Relaxed surfaces of BaFe2Si2 (I4/mmm)

Miller indices refer to the conventional cell with roughly a = 4.0 Å, c = 12.0 Å. A slab's termination, or an adsorbate's site, needn't be the most stable one. Unless it was free, the lattice is the bulk crystal's, which may come from another functional.

A (001) slab (8 Ba, 16 Fe and 16 Si atoms), relaxed in RPBE:
40
Lattice="5.8789 0 0 0 5.8789 0 0 0 39.173" pbc="T T F"
Ba 2.939 0 8.258
Si 0 0 9.878
Si 2.939 2.939 9.878
Fe 1.452 1.487 10.827
Fe 4.427 1.488 10.827
Fe 1.452 4.391 10.827
Fe 4.427 4.391 10.827
Si 2.939 0 11.749
Si 0 2.939 11.836
Ba 0 0 13.749
Ba 2.939 2.939 13.749
Si 2.939 0 15.713
Si 0 2.939 15.705
Fe 1.469 1.47 16.656
Fe 4.41 1.47 16.656
Fe 1.469 4.409 16.656
Fe 4.41 4.409 16.656
Si 0 0 17.613
Si 2.939 2.939 17.613
Ba 2.939 0 19.586
Ba 0 2.939 19.587
Si 0 0 21.56
Si 2.939 2.939 21.56
Fe 1.47 1.469 22.517
Fe 4.409 1.469 22.517
Fe 1.47 4.41 22.517
Fe 4.409 4.41 22.517
Si 2.939 0 23.468
Si 0 2.939 23.46
Ba 0 0 25.424
Ba 2.939 2.939 25.424
Si 2.939 0 27.337
Si 0 2.939 27.424
Fe 1.487 1.452 28.346
Fe 4.391 1.452 28.347
Fe 1.488 4.427 28.347
Fe 4.391 4.427 28.346
Si 0 0 29.295
Si 2.939 2.939 29.295
Ba 0 2.939 30.915

A (001) slab with N added as an adsorbate (16 Ba, 32 Fe, 1 N and 32 Si atoms), relaxed in RPBE with the first 42 atoms held:
81
Lattice="5.8789 5.8789 0 -5.8789 5.8789 0 0 0 39.173" pbc="T T F"
Ba -2.939 5.879 7.008
Ba 2.939 5.879 7.008
Si 0 0 8.628
Si -2.939 2.939 8.628
Si 2.939 2.939 8.628
Si 0 5.879 8.628
Fe -1.452 1.488 9.577
Fe 1.452 1.487 9.577
Fe -1.452 4.391 9.577
Fe 1.452 4.391 9.577
Fe -1.452 7.366 9.577
Fe 1.452 7.366 9.577
Fe -1.452 10.27 9.577
Fe 1.452 10.27 9.577
Si -2.939 5.879 10.499
Si 2.939 5.879 10.499
Si 0 2.939 10.586
Si 0 8.818 10.586
Ba 0 0 12.499
Ba -2.939 2.939 12.499
Ba 2.939 2.939 12.499
Ba 0 5.879 12.499
Si 0 2.939 14.455
Si -2.939 5.879 14.463
Si 2.939 5.879 14.463
Si 0 8.818 14.455
Fe -1.469 1.47 15.406
Fe 1.469 1.47 15.406
Fe -1.469 4.409 15.406
Fe 1.469 4.409 15.406
Fe -1.469 7.349 15.406
Fe 1.469 7.349 15.406
Fe -1.469 10.287 15.406
Fe 1.469 10.287 15.406
Si 0 0 16.363
Si -2.939 2.939 16.363
Si 2.939 2.939 16.363
Si 0 5.879 16.363
Ba 0 2.939 18.337
Ba -2.939 5.879 18.336
Ba 2.939 5.879 18.336
Ba 0 8.818 18.337
Si -0.001 0 20.304
Si -2.94 2.939 20.302
Si 2.938 2.939 20.302
Si -0.001 5.879 20.302
Fe -4.408 4.41 21.261
Fe -1.472 4.411 21.259
Fe 1.47 4.411 21.259
Fe 4.405 4.411 21.261
Fe -4.408 7.347 21.261
Fe -1.472 7.347 21.259
Fe 1.47 7.347 21.259
Fe 4.405 7.347 21.261
Si -0.001 2.941 22.2
Si -2.939 5.879 22.218
Si 2.936 5.879 22.218
Si -0.001 8.817 22.2
Ba 2.938 2.939 24.183
Ba -0.002 5.879 24.175
Ba 5.877 5.879 24.168
Ba 2.938 8.818 24.183
Si -2.914 5.879 26.082
Si 2.91 5.879 26.082
Si -0.002 2.961 26.18
Si -0.002 8.797 26.18
Fe -4.387 4.422 27.026
Fe 4.382 4.422 27.026
Fe -4.387 7.336 27.026
Fe 4.382 7.336 27.026
Fe -1.482 4.433 27.133
Fe 1.477 4.433 27.133
Fe -1.482 7.325 27.133
Fe 1.477 7.325 27.134
Si 2.937 2.939 28.052
Si -0.002 5.879 28.114
Si 5.876 5.879 28.121
Si 2.937 8.818 28.052
N 5.876 5.879 29.836
Ba -0.003 2.528 29.922
Ba -0.003 9.23 29.922

A (001) slab (16 Ba, 32 Fe and 32 Si atoms), relaxed in RPBE with the first 42 atoms held:
80
Lattice="5.8789 5.8789 0 -5.8789 5.8789 0 0 0 39.173" pbc="T T F"
Ba -2.939 5.879 7.008
Ba 2.939 5.879 7.008
Si 0 0 8.628
Si -2.939 2.939 8.628
Si 2.939 2.939 8.628
Si 0 5.879 8.628
Fe -1.452 1.488 9.577
Fe 1.452 1.487 9.577
Fe -1.452 4.391 9.577
Fe 1.452 4.391 9.577
Fe -1.452 7.366 9.577
Fe 1.452 7.366 9.577
Fe -1.452 10.27 9.577
Fe 1.452 10.27 9.577
Si -2.939 5.879 10.499
Si 2.939 5.879 10.499
Si 0 2.939 10.586
Si 0 8.818 10.586
Ba 0 0 12.499
Ba -2.939 2.939 12.499
Ba 2.939 2.939 12.499
Ba 0 5.879 12.499
Si 0 2.939 14.455
Si -2.939 5.879 14.463
Si 2.939 5.879 14.463
Si 0 8.818 14.455
Fe -1.469 1.47 15.406
Fe 1.469 1.47 15.406
Fe -1.469 4.409 15.406
Fe 1.469 4.409 15.406
Fe -1.469 7.349 15.406
Fe 1.469 7.349 15.406
Fe -1.469 10.287 15.406
Fe 1.469 10.287 15.406
Si 0 0 16.363
Si -2.939 2.939 16.363
Si 2.939 2.939 16.363
Si 0 5.879 16.363
Ba 0 2.939 18.337
Ba -2.939 5.879 18.336
Ba 2.939 5.879 18.336
Ba 0 8.818 18.337
Si 0 0 20.31
Si -2.94 2.939 20.31
Si 2.939 2.939 20.31
Si 0 5.879 20.31
Fe -4.408 4.41 21.266
Fe -1.471 4.41 21.266
Fe 1.47 4.41 21.266
Fe 4.408 4.41 21.266
Fe -4.408 7.348 21.266
Fe -1.471 7.348 21.266
Fe 1.47 7.348 21.266
Fe 4.408 7.348 21.266
Si 0 2.94 22.211
Si -2.94 5.879 22.221
Si 2.939 5.879 22.221
Si 0 8.818 22.211
Ba 0 0 24.179
Ba -2.94 2.939 24.179
Ba 2.939 2.939 24.179
Ba 0 5.879 24.179
Si -2.94 5.879 26.094
Si 2.94 5.879 26.094
Si 0 2.939 26.18
Si 0 8.818 26.18
Fe -4.392 4.427 27.104
Fe -1.487 4.427 27.103
Fe 1.487 4.427 27.103
Fe 4.392 4.427 27.104
Fe -4.392 7.331 27.104
Fe -1.487 7.331 27.103
Fe 1.487 7.331 27.103
Fe 4.392 7.331 27.104
Si 0 0 28.056
Si -2.94 2.939 28.053
Si 2.939 2.939 28.053
Si 0 5.879 28.052
Ba 0 2.942 29.675
Ba 0 8.816 29.675
